Relaxed surfaces of Tl2NbV5O16 (P21/m)

Miller indices refer to the conventional cell with roughly a = 7.9 Å, b = 8.6 Å, c = 10.2 Å, beta = 80.8°. A slab's termination, or an adsorbate's site, needn't be the most stable one. Unless it was free, the lattice is the bulk crystal's, which may come from another functional.

A (100) slab (4 Nb, 64 O, 8 Tl and 20 V atoms), relaxed in r2SCAN:
96
Lattice="8.5721 0 0 0 10.2557 0 0 0 29.5528" pbc="T T F"
Tl 2.143 5.251 7.64
Tl 2.143 10.219 7.684
O 0.523 3.313 8.318
O 3.763 3.313 8.318
O 0.525 8.211 8.292
O 3.761 8.211 8.292
O 6.429 3.36 8.923
O 6.429 8.437 8.958
O 5.083 1.081 9.075
O 7.776 1.081 9.075
O 5.175 6.109 9.175
O 7.683 6.109 9.175
V 4.775 2.763 9.432
V 8.083 2.763 9.432
V 4.762 7.755 9.46
V 8.096 7.755 9.46
Nb 6.429 0.129 10.221
O 2.143 5.105 10.216
O 2.143 10.213 10.155
V 6.429 5.281 10.369
O 5.054 4.138 10.846
O 7.804 4.138 10.846
O 4.964 9.145 10.833
O 7.895 9.145 10.833
O 0.678 2.311 10.906
O 3.608 2.311 10.906
O 0.771 7.313 10.907
O 3.515 7.313 10.907
V 2.143 6.192 11.39
Nb 2.143 1.092 11.487
O 6.429 6.348 11.546
O 6.429 1.245 11.556
V 0.467 3.704 12.282
V 3.819 3.704 12.282
V 0.478 8.709 12.301
V 3.808 8.709 12.301
O 0.9 5.354 12.607
O 3.386 5.354 12.607
O 0.818 0.134 12.671
O 3.468 0.134 12.671
O 2.143 3.007 12.783
O 2.143 8.088 12.824
O 4.782 8.15 13.431
O 8.076 8.15 13.431
O 4.786 3.212 13.452
O 8.072 3.212 13.452
Tl 6.429 1.133 14.162
Tl 6.429 6.139 14.361
Tl 2.143 6.512 15.192
Tl 2.143 1.262 15.391
O 0.496 4.501 16.121
O 3.79 4.501 16.121
O 0.5 9.439 16.101
O 3.786 9.439 16.101
O 6.429 4.563 16.729
O 6.429 9.644 16.77
O 5.104 2.262 16.882
O 7.754 2.262 16.882
O 5.186 7.297 16.946
O 7.672 7.297 16.946
V 4.764 3.942 17.252
V 8.094 3.942 17.252
V 4.753 8.947 17.271
V 8.105 8.947 17.271
O 2.143 1.15 17.997
O 2.143 6.303 18.007
Nb 6.429 1.303 18.066
V 6.429 6.459 18.163
O 4.964 0.084 18.647
O 7.894 0.084 18.647
O 5.058 5.337 18.646
O 7.801 5.337 18.646
O 0.678 3.506 18.72
O 3.608 3.506 18.72
O 0.768 8.513 18.707
O 3.518 8.513 18.707
V 2.143 7.369 19.184
Nb 2.143 2.266 19.332
O 6.429 7.546 19.337
O 6.429 2.438 19.398
V 0.476 4.896 20.093
V 3.81 4.896 20.093
V 0.489 9.888 20.121
V 3.797 9.888 20.121
O 0.889 6.542 20.378
O 3.397 6.542 20.378
O 0.797 1.314 20.477
O 3.49 1.314 20.477
O 2.143 4.214 20.594
O 2.143 9.291 20.63
O 4.81 9.338 21.235
O 8.049 9.338 21.235
O 4.811 4.44 21.261
O 8.047 4.44 21.261
Tl 6.429 2.432 21.869
Tl 6.429 7.4 21.913

A (010) slab (4 Nb, 64 O, 8 Tl and 20 V atoms), relaxed in r2SCAN with the first 52 atoms held:
96
Lattice="7.8915 0 0 -1.5563 10.137 0 0 0 32.919" pbc="T T F"
O 0.999 2.194 11.676
O 0.271 7.066 11.682
V 2.081 2.855 12.646
O 6.064 3.071 12.664
V 1.302 7.794 12.656
O 5.336 7.943 12.671
O 3.657 1.683 12.856
O 2.9 6.63 12.942
O 0.677 9.4 12.987
O 1.513 4.437 13.072
Nb 3.272 0.374 14.316
O 1.686 2.095 14.316
O 3.909 4.534 14.316
Tl 6.676 5.192 14.316
V 2.603 5.438 14.316
O 0.879 7.106 14.316
O 3.179 9.571 14.316
Tl 5.748 10.093 14.316
O 1.513 4.437 15.561
O 0.677 9.4 15.646
O 2.9 6.63 15.691
O 3.657 1.683 15.777
V 2.081 2.855 15.987
O 6.064 3.071 15.969
V 1.302 7.794 15.977
O 5.336 7.943 15.962
V 5.034 2.343 16.942
V 4.255 7.282 16.932
O 0.999 2.194 16.957
O 0.271 7.066 16.951
O 2.678 8.453 17.142
O 3.435 3.507 17.228
O 5.659 0.737 17.273
O 4.823 5.7 17.359
Tl 0.587 0.044 18.603
O 3.157 0.566 18.603
O 5.457 3.031 18.603
V 3.732 4.699 18.603
Tl -0.341 4.945 18.603
O 2.426 5.603 18.603
O 4.649 8.042 18.603
Nb 3.064 9.763 18.603
O 4.823 5.7 19.847
O 5.659 0.737 19.932
O 3.435 3.507 19.977
O 2.678 8.453 20.063
O 0.999 2.194 20.248
V 5.034 2.343 20.263
O 0.271 7.066 20.255
V 4.255 7.282 20.273
O 6.064 3.071 21.237
O 5.336 7.943 21.243
O 5.939 3.268 7.355
O 5.367 8.116 7.42
O 5.073 0.908 8.542
V 5.009 2.649 8.484
V 4.337 7.569 8.497
O 2.752 8.373 8.47
O 3.398 3.431 8.649
O 4.415 5.827 8.671
Tl 0.184 0.545 9.706
Tl -0.682 5.459 9.673
V 3.516 4.72 9.899
Nb 2.765 9.742 9.857
O 2.697 0.186 9.967
O 5.622 3.201 10.042
O 2.085 5.391 9.995
O 4.799 8.233 10.078
O 4.658 5.78 11.148
O 5.433 0.804 11.154
O 3.443 3.507 11.376
O 2.664 8.444 11.433
V 4.994 2.403 11.683
V 4.216 7.34 11.709
V 2.119 2.797 21.21
V 1.341 7.734 21.236
O 3.671 1.693 21.486
O 2.892 6.63 21.543
O 1.677 4.357 21.771
O 0.902 9.333 21.765
O 1.536 1.904 22.841
O 4.25 4.746 22.924
O 0.713 6.936 22.877
V 2.819 5.417 23.02
O 3.638 9.951 22.952
Nb 3.57 0.395 23.062
Tl 7.017 4.678 23.246
Tl 6.151 9.592 23.213
O 1.92 4.31 24.248
O 2.938 6.706 24.27
O 3.583 1.764 24.449
V 1.998 2.568 24.422
V 1.326 7.488 24.435
O 1.263 9.229 24.377
O 0.968 2.021 25.499
O 0.397 6.869 25.564

A (102) slab (6 Nb, 96 O, 12 Tl and 30 V atoms), relaxed in r2SCAN:
144
Lattice="8.5721 0 0 0 17.4687 0 0 0 27.9078" pbc="T T F"
O 2.143 12.455 7.156
O 2.143 3.678 7.274
O 4.992 13.564 7.482
O 7.866 13.564 7.482
O 5.065 4.82 7.65
O 7.793 4.82 7.65
O 4.322 10.866 7.674
O 8.537 10.866 7.674
O 4.345 2.156 7.94
O 8.513 2.156 7.94
V 0.514 12.35 7.904
V 3.772 12.35 7.904
Tl 2.143 8.96 8.035
V 0.517 3.64 8.06
V 3.769 3.64 8.06
Tl 2.143 0.165 8.157
Nb 6.429 14.419 8.494
V 6.429 5.561 8.569
O 2.143 6.113 8.607
O 2.143 14.967 8.626
O 5.195 7.056 8.973
O 7.663 7.056 8.973
O 5.13 15.931 8.998
O 7.728 15.931 8.998
O 0.83 12.521 9.603
O 3.456 12.521 9.603
O 0.908 3.878 9.721
O 3.378 3.878 9.721
O 6.429 4.836 9.98
V 2.143 5.359 10
O 6.429 13.598 10.009
Nb 2.143 14.007 10.065
O 0.509 8.899 10.329
O 3.777 8.899 10.329
O 0.514 0.234 10.507
O 3.772 0.234 10.507
V 4.776 7.639 10.509
V 8.082 7.639 10.509
V 4.79 16.456 10.6
V 8.068 16.456 10.6
O 0.769 6.191 10.862
O 3.517 6.191 10.862
O 6.429 8.42 10.908
O 0.638 14.957 10.947
O 3.648 14.957 10.947
O 6.429 17.22 10.925
Tl 6.429 2.548 11.39
Tl 6.429 11.464 11.438
Tl 2.143 10.49 11.908
Tl 2.143 2.027 11.96
O 2.143 4.821 12.418
O 4.985 7.062 12.406
O 7.874 7.062 12.406
O 2.143 13.634 12.389
O 5.066 15.867 12.517
O 7.792 15.867 12.517
O 4.784 4.307 12.718
O 8.074 4.307 12.718
V 0.48 5.567 12.711
V 3.806 5.567 12.711
V 0.463 14.38 12.798
V 3.823 14.38 12.798
O 4.799 13.119 12.899
O 8.059 13.119 12.899
O 2.143 8.159 13.036
O 2.143 16.884 13.087
Nb 6.429 8.134 13.25
V 6.429 16.785 13.328
O 5.183 0.793 13.503
O 7.675 0.793 13.503
O 5.091 9.629 13.534
O 7.767 9.629 13.534
O 0.805 6.028 14.373
O 3.481 6.028 14.373
O 0.897 14.863 14.405
O 3.389 14.863 14.405
V 2.143 16.34 14.58
Nb 2.143 7.523 14.657
O 6.429 16.241 14.821
O 6.429 7.498 14.871
O 0.513 2.538 15.008
O 3.773 2.538 15.008
V 4.749 1.276 15.11
V 8.109 1.276 15.11
V 4.766 10.09 15.197
V 8.092 10.09 15.197
O 0.498 11.35 15.19
O 3.788 11.35 15.19
O 0.78 17.258 15.391
O 3.506 17.258 15.391
O 6.429 2.023 15.519
O 0.698 8.595 15.501
O 3.588 8.595 15.501
O 6.429 10.836 15.49
Tl 6.429 13.63 15.948
Tl 6.429 5.167 15.999
Tl 2.143 4.193 16.47
Tl 2.143 13.109 16.517
O 4.925 0.7 16.961
O 7.934 0.7 16.961
O 2.143 7.237 17
O 5.055 9.466 17.046
O 7.803 9.466 17.046
O 2.143 15.905 16.982
V 0.504 16.669 17.307
V 3.782 16.669 17.307
V 0.49 8.018 17.398
V 3.796 8.018 17.398
O 4.8 15.422 17.401
O 8.058 15.422 17.401
O 4.795 6.758 17.579
O 8.063 6.758 17.579
Nb 6.429 1.65 17.843
O 2.143 2.059 17.898
V 6.429 10.298 17.907
O 2.143 10.821 17.928
O 5.194 11.779 18.187
O 7.664 11.779 18.187
O 5.116 3.135 18.305
O 7.742 3.135 18.305
O 0.909 8.6 18.935
O 3.377 8.6 18.935
O 0.844 17.194 18.91
O 3.442 17.194 18.91
O 6.429 0.689 19.281
O 6.429 9.543 19.3
V 2.143 10.096 19.339
Nb 2.143 1.237 19.414
V 4.803 12.016 19.848
V 8.055 12.016 19.848
Tl 6.429 15.492 19.751
Tl 6.429 6.696 19.873
V 4.8 3.307 20.003
V 8.059 3.307 20.003
O 0.059 13.5 19.967
O 4.227 13.5 19.967
O 0.035 4.791 20.234
O 4.251 4.791 20.234
O 0.779 10.837 20.258
O 3.507 10.837 20.258
O 0.706 2.093 20.426
O 3.58 2.093 20.426
O 6.429 11.979 20.634
O 6.429 3.201 20.752

A (011) slab (4 Nb, 64 O, 8 Tl and 20 V atoms), relaxed in r2SCAN with the first 42 atoms held:
96
Lattice="7.8915 0 0 -1.5563 13.2755 0 0 0 28.4285" pbc="T T F"
O 3.069 4.531 12.036
O -0.999 9.074 11.978
V 2.858 8.97 12.086
O 3.157 12.886 12.213
V 6.59 2.04 12.333
V 4.159 6.099 12.339
O 2.556 1.916 12.418
Tl 0.341 5.911 12.498
O 4.235 10.226 12.55
Tl 0.587 12.487 12.55
O -0.271 3.224 12.606
O 4.456 7.896 12.62
V 3.637 3.047 12.732
Nb 4.62 12.168 12.819
O 5.466 5.408 12.923
O 7.215 0.6 13.117
V 5.811 9.195 13.146
O 1.827 9.042 13.3
O 5.213 2.289 13.648
O 3.069 6.137 13.936
O 6.206 10.854 13.931
O 3.242 3.546 14.498
O 6.379 8.263 14.493
O 4.235 12.111 14.78
O -0.271 5.358 15.129
O 3.789 0.525 15.312
V 3.637 5.205 15.283
O 3.982 8.992 15.506
Nb 4.828 2.232 15.609
V 5.811 11.353 15.697
O 4.992 6.504 15.809
O 1.827 11.176 15.823
Tl 0.969 1.913 15.879
O 5.213 4.175 15.879
Tl 1.216 8.49 15.93
O -0.999 12.484 16.01
V 5.288 8.301 16.089
V 2.858 12.36 16.095
O 6.291 1.514 16.216
V 6.59 5.43 16.342
O 6.379 9.869 16.393
O 2.556 5.326 16.45
O 3.063 0.662 7.26
O 1.794 11.259 7.855
O 3.93 6.324 8.077
Tl 1.095 1.996 8.319
O 4.559 9.746 8.484
V 1.966 13.013 8.519
O 5.912 12.973 8.563
O 6.557 6.745 8.717
O 2.149 8.317 8.769
O 5.799 4.042 8.855
V 5.315 5.784 8.942
Nb 2.905 10.163 8.925
O 4.982 1.113 8.998
Tl -0.95 10.189 9.151
O 3.3 3.172 9.303
O 1.571 5.743 9.345
V 2.713 6.82 9.456
O 3.494 12.058 9.471
V 4.805 2.75 9.581
O 0.835 13.226 9.683
V 4.922 13.147 9.808
O 4.487 6.137 10.488
O 6.942 1.44 10.644
O 2.309 10.015 10.806
O 5.62 12.119 11.08
O 2.469 7.397 11.238
O 4.983 2.834 11.363
O 4.465 11.566 17.066
O 6.979 7.004 17.19
O 3.828 2.281 17.348
O 7.138 4.385 17.623
O 2.506 12.96 17.784
O 4.961 8.263 17.941
V 4.525 1.253 18.621
O 0.721 1.174 18.746
V 4.643 11.65 18.847
O 5.954 2.342 18.957
V 6.735 7.58 18.973
O -0.015 8.657 19.083
O 6.148 11.228 19.126
Tl 2.506 4.211 19.277
O 6.023 0.012 19.43
Nb 6.543 4.237 19.503
V 4.133 8.616 19.486
O 3.648 10.358 19.574
O -0.593 6.083 19.659
O 2.891 7.655 19.711
O 3.535 1.427 19.866
V 7.482 1.387 19.91
O 4.889 4.654 19.945
Tl 0.462 12.404 20.11
O 5.518 8.076 20.351
O -0.238 3.142 20.574
O 0.049 0.463 21.169

A (110) slab (4 Nb, 64 O, 8 Tl and 20 V atoms), relaxed in r2SCAN with the first 48 atoms held:
96
Lattice="10.2557 0 0 1.1976 11.5898 0 0 0 28.3347" pbc="T T F"
O 4.563 8.145 11.28
O 9.638 8.17 11.308
O 10.344 10.519 11.72
O 5.341 10.458 11.779
V 3.704 0.753 12.008
V 8.704 0.774 12.017
O 5.354 1.285 11.958
O 10.386 1.271 12.07
O 2.265 7.262 12.285
O 7.297 7.374 12.282
Nb 1.324 9.049 12.274
V 6.473 9.122 12.354
O 4.511 5.788 12.604
O 9.437 5.77 12.594
V 3.947 7.268 12.785
V 8.947 7.275 12.806
Tl 6.514 3.943 13.031
Tl 1.244 4.06 13.159
O 2.475 9.927 13.239
O 7.565 9.898 13.207
O 3.214 0.823 13.525
O 8.14 0.815 13.507
O 5.341 8.424 13.63
O 10.344 8.359 13.686
O 3.504 7.39 14.649
O 8.508 7.325 14.705
O 4.511 3.344 14.828
O 9.437 3.336 14.809
O 1.117 5.822 15.096
O 6.283 5.85 15.127
Tl 1.152 0.099 15.176
Tl 6.137 0.216 15.304
V 4.901 8.474 15.529
V 9.901 8.481 15.55
O 4.412 9.978 15.74
O 9.338 9.961 15.73
V 7.375 6.627 15.981
O 1.328 8.487 16.05
Nb 2.268 6.7 16.061
O 6.551 8.375 16.053
O 2.265 2.888 16.265
V 3.947 3.385 16.318
V 8.947 3.406 16.327
O 7.297 2.874 16.376
O 3.504 5.23 16.615
O 8.508 5.291 16.555
O 4.21 7.579 17.027
O 9.286 7.604 17.054
Tl 1.534 9.665 7.987
O 2.427 2.274 8.949
O 7.42 2.09 8.962
O 4.451 9.684 9.049
O 0.211 0.324 9.138
O 9.449 9.669 9.057
O 5.2 0.45 9.251
Tl 5.744 6.252 9.802
O 10.172 3.032 9.883
V 8.438 3.182 9.914
O 7.915 4.707 9.883
O 3.187 4.798 9.944
O 5.233 3.015 10.03
V 3.51 3.228 9.982
V 6.171 1.343 10.098
Nb 1.091 1.446 10.13
O 2.267 9.282 10.494
O 7.297 9.224 10.629
V 8.942 9.744 10.572
V 3.966 9.753 10.552
O 2.365 0.039 10.815
O 7.349 0.08 10.785
O 2.91 2.439 11.457
O 8.023 2.461 11.452
O 4.628 1.698 16.883
O 9.74 1.72 16.878
O 5.302 4.079 17.55
O 10.286 4.12 17.52
O 6.551 6.524 17.706
V 4.906 6.004 17.763
V 9.883 5.996 17.782
O 1.326 6.467 17.841
Nb 1.304 2.713 18.205
V 6.48 2.816 18.237
O 7.418 1.144 18.305
V 9.141 0.931 18.353
V 4.212 0.977 18.421
O 10.662 10.951 18.391
O 2.479 1.127 18.452
Tl 8.104 9.497 18.533
O 5.934 11.042 18.452
O 7.451 3.709 19.084
O 2.184 3.835 19.197
O 4.399 6.08 19.278
O 9.398 6.064 19.286
O 10.224 1.885 19.386
O 5.231 2.069 19.373
Tl 2.058 6.084 20.348

A (11-1) slab (6 Nb, 96 O, 12 Tl and 30 V atoms), relaxed in r2SCAN with the first 68 atoms held:
144
Lattice="11.6515 0 0 5.2525 12.2912 0 0 0 30.9499" pbc="T T F"
O 13.174 4.899 12.043
O 9.532 0.592 12.12
O 7.861 8.03 12.178
O 8.043 11.247 12.222
Tl 7.486 4.312 12.265
V 11.041 1.619 12.402
O 14.299 9.941 12.55
O 3.941 6.695 12.685
O 5.996 2.08 12.811
V 14.37 8.237 12.862
V 4.55 1.613 13.3
O 12.924 7.77 13.35
O 3.328 3.155 13.476
O 9.873 12.2 13.611
V 7.879 8.231 13.759
Tl 11.434 5.538 13.897
O 16.13 10.894 13.94
O 11.059 1.82 13.983
O 9.387 9.258 14.041
O 5.745 4.951 14.119
V 8.219 11.352 14.144
O 7.007 9.966 14.23
O 6.089 7.814 14.317
O 2.082 0.35 14.426
Nb 4.754 6.335 14.475
O 8.546 6.774 14.473
O 3.68 8.414 14.464
Tl 13.367 12.175 14.473
O 8.417 3.341 14.65
V 5.176 9.516 14.728
O 3.073 5.341 14.992
O 11.737 10.048 15.121
O 4.545 2.114 15.184
V 3.252 3.63 15.335
V 10.323 9.503 15.615
O 1.838 3.085 15.829
O 9.03 11.019 15.766
O 10.502 7.792 15.958
V 8.398 3.617 16.222
O 5.158 9.792 16.3
O 6.24 0.493 16.524
Tl 11.86 0.958 16.476
O 9.895 4.719 16.485
O 5.029 6.36 16.477
Nb 8.821 6.799 16.474
O 7.485 5.319 16.633
O 6.568 3.167 16.719
V 5.356 1.782 16.805
O 7.83 8.183 16.831
O 4.188 3.875 16.908
O 9.097 2.239 17.01
O 14.168 11.313 16.967
Tl 13.792 7.596 17.053
V 5.696 4.902 17.191
O 3.702 0.933 17.338
O 10.247 9.978 17.474
O 12.302 5.364 17.6
V 9.025 11.52 17.65
V 10.856 4.897 18.088
O 7.579 11.053 18.139
O 9.634 6.438 18.264
O 10.927 3.192 18.4
V 14.186 11.514 18.547
O 5.532 1.886 18.728
Tl 6.089 8.821 18.685
O 10.442 0.25 18.83
O 5.714 5.103 18.772
O 12.052 8.234 18.907
O 13.091 4.67 7.422
Tl 1.2 1.689 7.679
O 16.095 11.201 7.751
O 14.367 9.092 8.356
O 10.626 2.468 8.46
V 14.841 10.821 8.654
O 13.677 12.087 8.685
V 13.181 4.998 8.97
O 12.285 6.907 9.15
O 3.048 5.99 9.288
O 9.716 7.77 9.257
O 9.089 5.128 9.575
V 13.391 8.217 9.565
Tl 7.238 8.567 9.624
O 2.185 3.505 9.685
O 11.506 4.718 9.677
Nb 9.932 3.428 9.767
O 2.071 0.076 9.857
V 10.425 6.424 9.892
O 12.47 9.379 10.133
O 8.464 2.111 10.195
O 5.455 6.737 10.321
O 15.172 11.139 10.379
V 8.521 0.39 10.509
V 4.017 6.209 10.788
O 14.425 7.809 10.972
O 12.392 12.209 11.102
O 4.193 4.52 11.179
V 2.11 0.35 11.43
O 10.528 6.687 11.495
Tl 10.349 9.662 11.544
O 10.453 3.082 11.635
O 3.58 1.434 11.699
Nb 2.523 3.526 11.654
O 1.171 2.022 11.822
O 5.2 9.52 11.756
O 5.504 12.177 11.936
V 15.969 10.798 12.079
V 9.258 2.335 18.871
O 8.071 0.956 19.014
O 12.404 11.112 19.128
O 8.375 3.613 19.193
Nb 11.052 9.607 19.296
O 14.774 10.051 19.315
O 9.995 11.699 19.251
Tl 3.226 3.471 19.406
V 6.213 0.492 19.52
O 3.047 6.446 19.455
O 1.183 0.924 19.848
O 9.382 8.613 19.771
O 10.802 5.324 19.978
V 9.558 6.924 20.162
V 11.453 0.452 20.441
O 10.054 1.995 20.571
O 8.12 6.396 20.629
O 12.756 3.754 20.817
O 5.11 11.022 20.754
O 6.252 0.766 21.093
V 3.15 6.709 21.058
Nb 15.294 9.706 21.183
Tl 6.337 4.566 21.326
O 13.72 8.416 21.273
O 11.39 9.629 21.265
V 11.835 4.916 21.385
O 4.486 8.005 21.375
O 3.859 5.363 21.693
O 10.527 7.144 21.662
O 12.941 6.226 21.8
V 12.046 8.135 21.98
O 11.549 1.046 22.265
V 10.385 2.313 22.296
O 14.601 10.665 22.49
O 10.86 4.041 22.594
O 9.131 1.932 23.199
Tl 12.375 11.444 23.271
O 12.136 8.464 23.528

A (11-1) slab (10 Nb, 160 O, 20 Tl and 50 V atoms), relaxed in r2SCAN with the first 68 atoms held:
240
Lattice="11.6515 0 0 5.2525 12.2912 0 0 0 40.5265" pbc="T T F"
O 7.83 8.183 16.831
O 4.188 3.875 16.908
O 9.097 2.239 17.01
O 14.168 11.313 16.967
Tl 13.792 7.596 17.053
V 5.696 4.902 17.191
O 3.702 0.933 17.338
O 10.247 9.978 17.474
O 12.302 5.364 17.6
V 9.025 11.52 17.65
V 10.856 4.897 18.088
O 7.579 11.053 18.139
O 9.634 6.438 18.264
O 10.927 3.192 18.4
V 14.186 11.514 18.547
O 5.532 1.886 18.728
Tl 6.089 8.821 18.685
O 10.442 0.25 18.83
O 5.714 5.103 18.772
V 9.274 2.344 18.933
O 12.052 8.234 18.907
O 8.061 0.958 19.019
O 12.396 11.097 19.105
O 8.389 3.633 19.214
Tl 2.769 3.167 19.262
Nb 11.061 9.618 19.264
O 14.853 10.057 19.262
O 9.987 11.697 19.253
O 3.072 6.624 19.438
V 6.231 0.508 19.516
O 9.379 8.625 19.78
O 1.14 1.04 19.909
O 10.852 5.398 19.972
V 9.559 6.913 20.123
V 11.377 0.496 20.403
O 10.084 2.011 20.554
O 8.145 6.369 20.617
O 5.157 11.075 20.747
V 3.054 6.9 21.01
O 6.212 0.784 21.088
O 12.547 3.776 21.312
Tl 6.515 4.241 21.265
O 4.55 8.003 21.274
O 11.335 9.643 21.265
Nb 15.127 10.082 21.263
O 13.792 8.603 21.421
O 12.875 6.451 21.508
V 11.662 5.065 21.594
O 14.136 11.466 21.619
O 10.494 7.158 21.697
O 3.57 2.306 21.755
O 3.752 5.523 21.798
Tl 8.447 10.879 21.841
V 12.003 8.186 21.979
O 10.008 4.216 22.127
O 11.301 0.971 22.262
V 10.079 2.512 22.439
O 6.957 8.647 22.388
O 8.633 2.045 22.927
V 5.512 8.18 22.876
O 4.289 9.721 23.053
O 5.582 6.476 23.188
V 3.588 2.507 23.336
O 11.839 5.169 23.516
Tl 12.396 12.104 23.474
O 5.097 3.534 23.618
O 12.02 8.387 23.56
O 6.707 11.517 23.696
O 13.165 4.732 7.396
Tl 1.297 1.727 7.676
O 16.278 11.188 7.813
O 14.447 9.148 8.368
O 10.737 2.523 8.455
O 13.83 12.147 8.625
V 14.974 10.857 8.667
V 13.241 5.06 8.944
O 12.35 6.983 9.096
O 9.766 7.822 9.141
O 3.103 6.055 9.294
O 9.17 5.192 9.518
O 11.582 4.797 9.649
V 13.434 8.295 9.56
Tl 7.245 8.644 9.644
Nb 10.001 3.483 9.741
O 2.256 3.565 9.662
O 2.124 0.076 9.849
V 10.481 6.501 9.804
O 8.522 2.181 10.12
O 12.489 9.448 10.106
O 5.478 6.828 10.343
V 8.593 0.455 10.432
O 15.234 11.169 10.394
V 4.044 6.282 10.796
O 14.446 7.889 10.981
O 12.456 12.275 11.008
O 4.253 4.588 11.194
V 2.149 0.376 11.418
O 10.579 6.816 11.409
Tl 10.325 9.627 11.508
O 10.541 3.135 11.584
Nb 2.593 3.553 11.623
O 3.643 1.441 11.688
O 1.235 2.05 11.773
O 5.239 9.541 11.811
O 5.551 12.215 11.938
O 9.584 0.7 12.03
O 13.262 4.915 12.065
V 16.026 10.83 12.133
Tl 7.363 4.261 12.24
O 7.848 8.066 12.183
O 8.031 11.271 12.246
V 11.095 1.646 12.363
O 14.36 10.042 12.574
O 3.935 6.772 12.688
O 6.04 2.082 12.878
V 14.405 8.317 12.89
V 4.568 1.626 13.305
O 12.952 7.846 13.336
O 3.352 3.149 13.466
Tl 11.321 5.615 13.643
O 9.872 12.216 13.638
V 7.87 8.241 13.778
O 11.097 1.875 13.939
O 9.388 9.251 14.04
O 16.2 10.948 13.99
O 5.74 4.973 14.089
V 8.231 11.381 14.155
O 6.083 7.831 14.346
O 7.023 9.969 14.268
Tl 13.28 12.209 14.381
O 2.081 0.364 14.451
Nb 4.736 6.34 14.468
O 8.53 6.781 14.472
O 3.687 8.48 14.494
O 8.413 3.346 14.646
V 5.216 9.526 14.777
O 3.081 5.345 14.982
O 11.745 10.046 15.138
O 4.542 2.117 15.193
V 3.256 3.625 15.323
V 10.329 9.503 15.622
O 1.846 3.08 15.82
O 9.036 11.017 15.77
O 10.5 7.791 15.955
V 8.401 3.62 16.218
O 5.188 9.79 16.347
O 6.243 0.497 16.52
Tl 11.821 0.997 16.46
O 9.894 4.72 16.485
O 5.032 6.359 16.467
Nb 8.823 6.797 16.479
O 7.485 5.322 16.628
O 6.569 3.171 16.72
V 5.357 1.784 16.81
V 3.927 5.625 23.717
O 2.715 4.238 23.806
O 1.799 2.087 23.899
Nb 0.461 0.612 24.047
O 11.042 2.689 24.041
O 3.041 6.911 24.007
O 4.253 1.05 24.059
Tl 9.115 6.411 24.066
O 9.348 9.91 24.18
V 12.534 3.789 24.308
O 15.688 11.909 24.571
O 7.438 4.329 24.706
O 5.501 8.683 24.757
V 15.859 10.197 24.905
V 6.028 3.784 25.204
O 4.742 5.292 25.334
O 14.443 9.654 25.388
O 6.203 2.064 25.544
V 9.321 10.174 25.75
O 12.523 4.063 25.881
O 10.85 11.22 26.033
O 0.754 0.627 26.055
Nb 4.549 1.069 26.058
O 7.203 7.044 26.075
Tl 12.908 7.49 26.146
O 8.453 11.869 26.18
O 7.514 9.731 26.258
O 3.544 2.436 26.438
V 6.306 8.319 26.372
O 9.988 8.751 26.537
O 5.149 10.449 26.486
O 9.839 5.534 26.587
V 6.667 11.459 26.748
Tl 9.615 1.794 26.884
O 4.665 7.484 26.888
O 5.932 4.26 27.06
V 4.716 5.783 27.221
O 13.236 11.854 27.191
O 3.244 5.327 27.648
V 11.783 11.382 27.637
O 5.349 0.637 27.838
O 11.828 9.658 27.952
V 9.841 5.763 28.164
Tl 1.921 3.148 28.287
O 6.506 8.429 28.28
O 6.688 11.634 28.344
V 10.162 8.87 28.394
O 7.674 2.493 28.462
O 11.351 6.709 28.496
O 8.986 7.485 28.589
O 9.297 10.159 28.715
O 8.049 5.358 28.753
O 5.641 5.968 28.838
Nb 6.691 3.855 28.903
O 10.395 4.274 28.943
Tl 15.863 10.073 29.018
O 10.357 0.593 29.118
V 7.135 7.033 29.109
O 5.031 2.82 29.332
O 13.732 7.425 29.519
O 11.742 11.811 29.545
V 5.24 1.127 29.73
V 12.343 6.954 30.094
O 10.955 8.531 30.132
O 3.806 0.581 30.184
O 12.414 5.228 30.407
O 13.699 10.252 30.42
V 10.455 0.908 30.722
O 7.16 7.332 30.677
Nb 10.935 3.926 30.786
O 9.354 2.612 30.877
O 7.029 3.844 30.864
Tl 7.292 11.056 30.883
O 11.765 2.217 31.009
V 12.754 11.405 30.967
O 6.182 1.354 31.233
O 8.586 0.426 31.431
O 16.423 11.878 31.385
V 7.695 2.349 31.583
O 12.358 7.553 31.901
V 11.214 8.843 31.86
O 10.199 4.886 32.071
O 11.741 10.552 32.159
O 9.91 8.512 32.713
Tl 7.987 5.682 32.851
O 7.771 2.677 33.131
